Relaxed structures from a DFT study of these cases:
- interstitial Cl in Ni3Si (Pm-3m)
- Cl on Si's site in Ni3Si (Pm-3m)
- off-center Cl on Ni's site in Ni3Si (Pm-3m)

They can include metastable forms and reference structures, such as a clean host or a free molecule. Learned potentials proposed many of the starting structures, and made any amorphous part.

A periodic cell (ClNi162Si54), relaxed in r2SCAN:
217
Lattice="10.394 0 10.394 0 10.394 10.394 -10.394 0 10.394" pbc="T T T"
Cl 0 0 2.425
Si 0 0 4.456
Ni -5.175 0 5.195
Ni 5.175 0 5.195
Ni 0 5.175 5.195
Ni -1.929 0 5.298
Ni 1.929 0 5.298
Ni 0 1.929 5.298
Si -3.52 0 7.003
Si 0 0 7.039
Si 3.52 0 7.003
Ni -1.754 1.754 6.964
Ni 1.754 1.754 6.964
Si 0 3.52 7.003
Ni -5.202 0 8.662
Ni -1.74 0 8.679
Ni 1.74 0 8.679
Ni 5.202 0 8.662
Ni -3.47 1.739 8.678
Ni 0 1.74 8.679
Ni 3.47 1.739 8.678
Ni -1.739 3.47 8.678
Ni 1.739 3.47 8.678
Ni 0 5.202 8.662
Si -6.883 0 10.347
Si 6.883 0 10.347
Si 0 6.883 10.347
Si -3.468 0 10.405
Si 0 0 10.41
Si 3.468 0 10.405
Ni -5.196 1.735 10.392
Ni -1.733 1.733 10.401
Ni 1.733 1.733 10.401
Ni 5.196 1.735 10.392
Si -3.468 3.468 10.402
Si 0 3.468 10.405
Si 3.468 3.468 10.402
Ni -1.735 5.196 10.392
Ni 1.735 5.196 10.392
Ni -8.462 0 12.012
Ni 8.462 0 12.012
Ni 0 8.462 12.012
Ni -5.204 0 12.125
Ni -1.732 0 12.13
Ni 1.732 0 12.13
Ni 5.204 0 12.125
Ni -3.465 1.729 12.125
Ni 0 1.732 12.13
Ni 3.465 1.729 12.125
Ni -6.902 1.781 12.124
Ni 6.902 1.781 12.124
Ni -8.613 3.492 12.124
Ni -5.186 3.472 12.123
Ni -1.729 3.465 12.125
Ni 1.729 3.465 12.125
Ni 5.186 3.472 12.123
Ni 8.613 3.492 12.124
Ni -3.472 5.186 12.123
Ni 0 5.204 12.125
Ni 3.472 5.186 12.123
Ni -1.781 6.902 12.124
Ni 1.781 6.902 12.124
Ni -3.492 8.613 12.124
Ni 3.492 8.613 12.124
Si -6.915 0 13.85
Si -3.466 0 13.857
Si 0 0 13.854
Si 3.466 0 13.857
Si 6.915 0 13.85
Ni -5.192 1.734 13.856
Ni -1.735 1.735 13.855
Ni 1.735 1.735 13.855
Ni 5.192 1.734 13.856
Ni -8.629 1.765 13.884
Ni 8.629 1.765 13.884
Si -6.917 3.477 13.86
Si -3.465 3.465 13.853
Si 0 3.466 13.857
Si 3.465 3.465 13.853
Si 6.917 3.477 13.86
Ni -5.197 5.197 13.855
Ni -1.734 5.192 13.856
Ni 1.734 5.192 13.856
Ni 5.197 5.197 13.855
Si -3.477 6.917 13.86
Si 0 6.915 13.85
Si 3.477 6.917 13.86
Ni -1.765 8.629 13.884
Ni 1.765 8.629 13.884
Ni -1.732 0 15.581
Ni 1.732 0 15.581
Ni -3.469 1.73 15.581
Ni 0 1.732 15.581
Ni 3.469 1.73 15.581
Ni -6.898 1.777 15.605
Ni 6.898 1.777 15.605
Ni -8.617 3.496 15.605
Ni -5.185 3.473 15.588
Ni -1.73 3.469 15.581
Ni 1.73 3.469 15.581
Ni 5.185 3.473 15.588
Ni 8.617 3.496 15.605
Ni -6.921 5.209 15.588
Ni -3.473 5.185 15.588
Ni 0 5.219 15.589
Ni 3.473 5.185 15.588
Ni 6.921 5.209 15.588
Ni -5.209 6.921 15.588
Ni -1.777 6.898 15.605
Ni 1.777 6.898 15.605
Ni 5.209 6.921 15.588
Ni -3.496 8.617 15.605
Ni 3.496 8.617 15.605
Ni 0 8.465 15.692
Si -3.48 0 17.291
Si 0 0 17.29
Si 3.48 0 17.291
Ni -5.192 1.739 17.323
Ni -1.745 1.745 17.299
Ni 1.745 1.745 17.299
Ni 5.192 1.739 17.323
Si -6.918 3.476 17.333
Si -3.469 3.469 17.316
Si 0 3.48 17.291
Si 3.469 3.469 17.316
Si 6.918 3.476 17.333
Ni -8.655 5.202 17.323
Ni -5.197 5.197 17.325
Ni -1.739 5.192 17.323
Ni 1.739 5.192 17.323
Ni 5.197 5.197 17.325
Ni 8.655 5.202 17.323
Si -6.925 6.925 17.316
Si -3.476 6.918 17.333
Si 3.476 6.918 17.333
Si 6.925 6.925 17.316
Ni -8.649 8.649 17.299
Ni 8.649 8.649 17.299
Ni -5.202 8.655 17.323
Ni 5.202 8.655 17.323
Si 0 6.874 17.397
Ni -1.754 8.64 17.358
Ni 1.754 8.64 17.358
Ni -1.762 0 18.99
Ni 1.762 0 18.99
Ni -3.472 1.738 19.038
Ni 3.472 1.738 19.038
Ni 0 1.762 18.99
Ni -1.738 3.472 19.038
Ni 1.738 3.472 19.038
Ni -8.656 6.922 19.038
Ni 8.656 6.922 19.038
Ni -6.922 8.656 19.038
Ni 6.922 8.656 19.038
Ni -5.197 3.467 19.056
Ni 5.197 3.467 19.056
Ni -6.927 5.197 19.056
Ni -3.467 5.197 19.056
Ni 0 5.193 19.056
Ni 3.467 5.197 19.056
Ni 6.927 5.197 19.056
Ni -5.197 6.927 19.056
Ni -1.739 6.924 19.072
Ni 1.739 6.924 19.072
Ni 5.197 6.927 19.056
Ni -3.47 8.655 19.072
Ni 0 8.654 19.073
Ni 3.47 8.655 19.072
Si 0 0 20.496
Ni -1.737 1.737 20.738
Ni 1.737 1.737 20.738
Si 0 3.511 20.741
Ni -8.657 8.657 20.738
Ni 8.657 8.657 20.738
Si -3.468 3.468 20.776
Si 3.468 3.468 20.776
Ni -5.197 5.197 20.784
Ni -1.735 5.198 20.786
Ni 1.735 5.198 20.786
Ni 5.197 5.197 20.784
Si -6.926 6.926 20.776
Si -3.468 6.926 20.796
Si 0 6.926 20.799
Si 3.468 6.926 20.796
Si 6.926 6.926 20.776
Ni -5.196 8.659 20.786
Ni -1.733 8.661 20.795
Ni 1.733 8.661 20.795
Ni 5.196 8.659 20.786
Ni 0 1.933 22.406
Ni -3.472 5.208 22.517
Ni 0 5.19 22.519
Ni 3.472 5.208 22.517
Ni -5.186 6.922 22.517
Ni -1.729 6.929 22.519
Ni 1.729 6.929 22.519
Ni 5.186 6.922 22.517
Ni -3.465 8.665 22.519
Ni 0 8.662 22.524
Ni 3.465 8.665 22.519
Si 0 3.479 24.244
Si -3.465 6.929 24.247
Si 3.465 6.929 24.247
Ni -1.735 8.659 24.249
Ni 1.735 8.659 24.249
Ni -1.734 5.202 24.251
Ni 1.734 5.202 24.251
Si 0 6.928 24.251
Ni -5.192 8.66 24.251
Ni 5.192 8.66 24.251
Ni -1.73 6.925 25.975
Ni 1.73 6.925 25.975
Ni -3.469 8.664 25.975
Ni 0 8.662 25.975
Ni 3.469 8.664 25.975
Si 0 6.914 27.685
Ni 0 8.632 29.384

A periodic cell (ClNi162Si53), relaxed in r2SCAN:
216
Lattice="10.394 0 10.394 0 10.394 10.394 -10.394 0 10.394" pbc="T T T"
Cl 0 0 0
Ni -1.796 0 1.796
Ni 1.796 0 1.796
Ni 0 1.796 1.796
Si -3.474 0 3.474
Si 0 0 3.464
Si 3.474 0 3.474
Si 0 3.474 3.474
Ni -5.197 0 5.197
Ni -1.733 0 5.197
Ni 1.733 0 5.197
Ni 5.197 0 5.197
Ni -3.467 1.732 5.201
Ni 0 1.733 5.197
Ni 3.467 1.732 5.201
Ni -1.732 3.467 5.201
Ni 1.732 3.467 5.201
Ni 0 5.197 5.197
Si -6.92 0 6.92
Si -3.464 0 6.93
Si 0 0 6.93
Si 3.464 0 6.93
Si 6.92 0 6.92
Ni -5.193 1.732 6.927
Ni -1.731 1.731 6.93
Ni 1.731 1.731 6.93
Ni 5.193 1.732 6.927
Si -3.465 3.465 6.93
Si 0 3.464 6.93
Si 3.465 3.465 6.93
Ni -1.732 5.193 6.927
Ni 1.732 5.193 6.927
Si 0 6.92 6.92
Ni -8.598 0 8.598
Ni 8.598 0 8.598
Ni 0 8.598 8.598
Ni -5.197 0 8.661
Ni -1.732 0 8.662
Ni 1.732 0 8.662
Ni 5.197 0 8.661
Ni -3.464 1.731 8.663
Ni 0 1.732 8.662
Ni 3.464 1.731 8.663
Ni -5.193 3.467 8.662
Ni -1.731 3.464 8.663
Ni 1.731 3.464 8.663
Ni 5.193 3.467 8.662
Ni -3.467 5.193 8.662
Ni 0 5.197 8.661
Ni 3.467 5.193 8.662
Si -6.93 0 10.394
Si -3.464 0 10.394
Si 0 0 10.394
Si 3.464 0 10.394
Si 6.93 0 10.394
Ni -5.197 1.733 10.394
Ni -1.732 1.732 10.394
Ni 1.732 1.732 10.394
Ni 5.197 1.733 10.394
Ni -8.598 1.796 10.394
Ni 8.598 1.796 10.394
Si -6.92 3.474 10.394
Si -3.464 3.464 10.394
Si 0 3.464 10.394
Si 3.464 3.464 10.394
Si 6.92 3.474 10.394
Ni -5.197 5.197 10.394
Ni -1.733 5.197 10.394
Ni 1.733 5.197 10.394
Ni 5.197 5.197 10.394
Si -3.474 6.92 10.394
Si 0 6.93 10.394
Si 3.474 6.92 10.394
Ni -1.796 8.598 10.394
Ni 1.796 8.598 10.394
Ni -5.197 0 12.127
Ni -1.732 0 12.126
Ni 1.732 0 12.126
Ni 5.197 0 12.127
Ni -6.917 1.744 12.138
Ni -3.464 1.731 12.125
Ni 0 1.732 12.126
Ni 3.464 1.731 12.125
Ni 6.917 1.744 12.138
Ni -8.65 3.477 12.138
Ni -5.193 3.467 12.126
Ni -1.731 3.464 12.125
Ni 1.731 3.464 12.125
Ni 5.193 3.467 12.126
Ni 8.65 3.477 12.138
Ni -6.927 5.201 12.126
Ni -3.467 5.193 12.126
Ni 0 5.197 12.127
Ni 3.467 5.193 12.126
Ni 6.927 5.201 12.126
Ni -5.201 6.927 12.126
Ni -1.744 6.917 12.138
Ni 1.744 6.917 12.138
Ni 5.201 6.927 12.126
Ni -3.477 8.65 12.138
Ni 3.477 8.65 12.138
Ni 0 8.598 12.19
Si -3.464 0 13.858
Si 0 0 13.858
Si 3.464 0 13.858
Ni -8.65 1.744 13.871
Ni -5.193 1.732 13.861
Ni -1.731 1.731 13.858
Ni 1.731 1.731 13.858
Ni 5.193 1.732 13.861
Ni 8.65 1.744 13.871
Si -6.926 3.468 13.862
Si -3.465 3.465 13.859
Si 0 3.464 13.858
Si 3.465 3.465 13.859
Si 6.926 3.468 13.862
Ni -8.662 5.201 13.861
Ni -5.197 5.197 13.859
Ni -1.732 5.193 13.861
Ni 1.732 5.193 13.861
Ni 5.197 5.197 13.859
Ni 8.662 5.201 13.861
Si -6.93 6.93 13.859
Si -3.468 6.926 13.862
Si 0 6.92 13.868
Si 3.468 6.926 13.862
Si 6.93 6.93 13.859
Ni -5.201 8.662 13.861
Ni -1.744 8.65 13.871
Ni 1.744 8.65 13.871
Ni 5.201 8.662 13.861
Ni -1.733 0 15.591
Ni 1.733 0 15.591
Ni -3.467 1.732 15.587
Ni 0 1.733 15.591
Ni 3.467 1.732 15.587
Ni -5.197 3.465 15.591
Ni -1.732 3.467 15.587
Ni 1.732 3.467 15.587
Ni 5.197 3.465 15.591
Ni -6.929 5.197 15.591
Ni -3.465 5.197 15.591
Ni 0 5.197 15.591
Ni 3.465 5.197 15.591
Ni 6.929 5.197 15.591
Ni -8.662 6.927 15.587
Ni -5.197 6.929 15.591
Ni -1.732 6.927 15.595
Ni 1.732 6.927 15.595
Ni 5.197 6.929 15.591
Ni 8.662 6.927 15.587
Ni -6.927 8.662 15.587
Ni -3.467 8.662 15.595
Ni 0 8.661 15.591
Ni 3.467 8.662 15.595
Ni 6.927 8.662 15.587
Si 0 0 17.324
Ni -1.744 1.744 17.311
Ni 1.744 1.744 17.311
Si -3.468 3.468 17.32
Si 0 3.474 17.314
Si 3.468 3.468 17.32
Ni -5.197 5.197 17.323
Ni -1.732 5.201 17.321
Ni 1.732 5.201 17.321
Ni 5.197 5.197 17.323
Si -6.926 6.926 17.32
Si -3.465 6.93 17.324
Si 0 6.93 17.324
Si 3.465 6.93 17.324
Si 6.926 6.926 17.32
Ni -8.65 8.65 17.311
Ni -5.193 8.662 17.321
Ni -1.731 8.663 17.324
Ni 1.731 8.663 17.324
Ni 5.193 8.662 17.321
Ni 8.65 8.65 17.311
Ni -3.477 1.744 19.044
Ni 3.477 1.744 19.044
Ni 0 1.796 18.992
Ni -1.744 3.477 19.044
Ni 1.744 3.477 19.044
Ni -8.65 6.917 19.044
Ni 8.65 6.917 19.044
Ni -6.917 8.65 19.044
Ni 6.917 8.65 19.044
Ni -3.467 5.201 19.056
Ni 0 5.197 19.055
Ni 3.467 5.201 19.056
Ni -5.193 6.927 19.056
Ni -1.731 6.93 19.057
Ni 1.731 6.93 19.057
Ni 5.193 6.927 19.056
Ni -3.464 8.663 19.057
Ni 0 8.662 19.056
Ni 3.464 8.663 19.057
Si 0 3.464 20.788
Ni -1.733 5.197 20.788
Ni 1.733 5.197 20.788
Si -3.464 6.93 20.788
Si 0 6.93 20.788
Si 3.464 6.93 20.788
Ni -5.197 8.661 20.788
Ni -1.732 8.662 20.788
Ni 1.732 8.662 20.788
Ni 5.197 8.661 20.788
Ni 0 5.197 22.521
Ni -1.731 6.93 22.519
Ni 1.731 6.93 22.519
Ni -3.464 8.663 22.519
Ni 0 8.662 22.52
Ni 3.464 8.663 22.519
Si 0 6.93 24.252
Ni -1.731 8.663 24.252
Ni 1.731 8.663 24.252
Ni 0 8.661 25.985

A periodic cell (ClNi161Si54), relaxed in r2SCAN:
216
Lattice="10.394 0 10.394 0 10.394 10.394 -10.394 0 10.394" pbc="T T T"
Ni -1.722 1.732 3.469
Ni 5.203 -0.001 5.202
Ni -3.471 1.732 5.215
Ni -0.003 1.732 5.155
Ni 3.475 1.732 5.224
Ni 1.728 3.475 5.207
Si -3.474 0 6.937
Si -0.001 0.003 6.936
Si 6.92 0 6.922
Ni -1.719 1.732 6.931
Ni 1.715 1.732 6.927
Ni 5.193 1.732 6.931
Si -0.001 3.462 6.936
Si 3.467 3.467 6.94
Ni -5.191 -0.001 8.657
Ni -1.73 0 8.662
Ni 1.731 0.001 8.663
Ni 5.198 0.002 8.665
Ni -3.458 1.732 8.654
Ni 0.001 1.732 8.671
Ni 3.461 1.732 8.66
Ni -5.191 3.466 8.657
Ni -1.73 3.465 8.662
Ni 1.731 3.464 8.663
Ni 5.198 3.463 8.665
Ni -3.468 5.196 8.663
Ni 0 5.199 8.66
Ni 3.467 5.192 8.667
Ni -8.565 1.732 10.341
Si 0.001 0.001 10.395
Si 3.466 0.002 10.396
Si 6.933 0.008 10.402
Ni -5.182 1.732 10.382
Ni -1.733 1.732 10.395
Ni 1.736 1.732 10.396
Ni 5.202 1.732 10.394
Si -3.455 3.466 10.392
Si 0.001 3.463 10.395
Si 3.466 3.462 10.396
Si 6.933 3.457 10.402
Ni -5.191 5.202 10.393
Ni -1.73 5.196 10.394
Ni 1.731 5.196 10.395
Ni 5.198 5.194 10.396
Si -0.001 6.923 10.397
Si 3.467 6.919 10.392
Ni 1.728 8.651 10.384
Ni -1.733 0.001 12.126
Ni 1.736 0.002 12.126
Ni 5.202 0 12.126
Cl -9.736 1.732 12.126
Ni -6.844 1.732 12.126
Ni -3.464 1.732 12.126
Ni 0.001 1.732 12.126
Ni 3.47 1.732 12.126
Ni 6.946 1.732 12.126
Ni -8.565 3.518 12.126
Ni -5.182 3.477 12.126
Ni -1.733 3.464 12.126
Ni 1.736 3.463 12.126
Ni 5.202 3.465 12.126
Ni -3.458 5.204 12.126
Ni 0.001 5.187 12.126
Ni 3.461 5.199 12.126
Ni -1.719 6.928 12.126
Ni 1.715 6.932 12.126
Ni 5.193 6.927 12.126
Ni -3.471 8.644 12.126
Ni 3.475 8.635 12.126
Ni -0.003 8.704 12.126
Ni -1.722 10.39 12.126
Si 0.001 0.001 13.857
Si 3.466 0.002 13.856
Si 6.933 0.008 13.851
Ni -8.565 1.732 13.912
Ni -5.182 1.732 13.871
Ni -1.733 1.732 13.858
Ni 1.736 1.732 13.857
Ni 5.202 1.732 13.859
Si -6.887 3.488 13.882
Si -3.455 3.466 13.86
Si 0.001 3.463 13.857
Si 3.466 3.462 13.856
Si 6.933 3.457 13.851
Ni -5.191 5.202 13.86
Ni -1.73 5.196 13.859
Ni 1.731 5.196 13.858
Ni 5.198 5.194 13.857
Ni 8.636 5.223 13.868
Si -3.474 6.922 13.859
Si -0.001 6.923 13.856
Si 3.467 6.919 13.861
Si 6.92 6.937 13.859
Ni -1.758 8.635 13.868
Ni 1.728 8.651 13.869
Ni 5.203 8.657 13.86
Si 3.507 10.371 13.882
Si 10.313 3.608 14.002
Si -0.082 10.251 14.002
Ni -1.73 0 15.591
Ni 1.731 0.001 15.59
Ni 5.198 0.002 15.588
Ni -3.458 1.732 15.598
Ni 0.001 1.732 15.581
Ni 3.461 1.732 15.593
Ni -5.191 3.466 15.596
Ni -1.73 3.465 15.591
Ni 1.731 3.464 15.59
Ni 5.198 3.463 15.588
Ni 8.636 3.474 15.617
Ni -6.926 5.197 15.591
Ni -3.468 5.196 15.59
Ni 0 5.199 15.593
Ni 3.467 5.192 15.586
Ni 6.918 5.2 15.594
Ni 10.386 5.237 15.631
Ni -8.653 6.935 15.593
Ni -5.201 6.93 15.592
Ni -1.745 6.921 15.594
Ni 1.741 6.924 15.593
Ni 5.193 6.929 15.592
Ni 8.649 6.938 15.594
Ni -0.008 8.622 15.631
Ni -3.476 8.659 15.594
Ni 3.468 8.662 15.591
Ni 6.926 8.663 15.59
Ni -1.758 10.385 15.617
Ni 1.728 10.384 15.601
Si -0.001 0.003 17.317
Ni -1.719 1.732 17.322
Ni 1.715 1.732 17.326
Ni 5.193 1.732 17.321
Si -3.474 3.465 17.316
Si -0.001 3.462 17.317
Si 3.467 3.467 17.313
Si 6.92 3.465 17.331
Ni -8.653 5.199 17.329
Ni -5.201 5.198 17.324
Ni -1.745 5.2 17.315
Ni 1.741 5.199 17.318
Ni 5.193 5.198 17.323
Ni 8.649 5.2 17.332
Si -6.928 6.929 17.323
Si -3.471 6.929 17.323
Si -0.003 6.929 17.323
Si 3.466 6.929 17.323
Si 6.923 6.929 17.323
Si 10.391 6.929 17.323
Ni -8.653 8.659 17.318
Ni -5.201 8.661 17.323
Ni -1.745 8.659 17.332
Ni 1.741 8.659 17.329
Ni 5.193 8.661 17.324
Ni 8.649 8.659 17.315
Si 3.467 10.392 17.334
Ni -3.471 1.732 19.038
Ni 3.475 1.732 19.029
Ni -1.758 3.474 19.029
Ni 1.728 3.475 19.046
Ni -0.008 5.237 19.016
Ni 10.386 8.622 19.016
Ni 8.636 10.385 19.029
Ni -0.003 1.732 19.098
Ni -3.476 5.2 19.053
Ni 3.468 5.197 19.056
Ni -8.653 6.924 19.053
Ni -5.201 6.929 19.055
Ni -1.745 6.938 19.053
Ni 1.741 6.935 19.053
Ni 5.193 6.93 19.055
Ni 8.649 6.921 19.053
Ni -6.926 8.662 19.056
Ni -3.468 8.663 19.057
Ni 0 8.66 19.054
Ni 3.467 8.667 19.061
Ni 6.918 8.659 19.053
Si -0.082 3.608 20.645
Si 10.313 10.251 20.645
Ni -1.722 1.732 20.784
Si 3.507 3.488 20.765
Ni -1.758 5.223 20.779
Ni 1.728 5.207 20.778
Si -3.474 6.937 20.788
Si -0.001 6.936 20.791
Si 3.467 6.94 20.786
Si 6.92 6.922 20.788
Ni 8.636 8.635 20.779
Ni -5.191 8.657 20.787
Ni -1.73 8.662 20.788
Ni 1.731 8.663 20.789
Ni 5.198 8.665 20.79
Si -6.887 10.371 20.765
Si -3.455 10.392 20.786
Ni -1.722 3.469 22.52
Ni -3.471 5.215 22.52
Ni -0.003 5.155 22.52
Ni 3.475 5.224 22.52
Ni -1.719 6.931 22.52
Ni 1.715 6.927 22.52
Ni 5.193 6.931 22.52
Ni -3.458 8.654 22.52
Ni 0.001 8.671 22.52
Ni 3.461 8.66 22.52
Ni -8.565 10.341 22.52
Ni -5.182 10.382 22.52
Si -0.001 6.936 24.25
Ni 1.728 5.207 24.263
Si 3.467 6.94 24.255
Ni -1.73 8.662 24.253
Ni 1.731 8.663 24.252
Ni 5.198 8.665 24.251
Si -3.455 10.392 24.255
Ni 0 8.66 25.987
Ni 3.467 8.667 25.98
Si 3.467 10.392 27.707
Ni 1.728 10.384 29.44
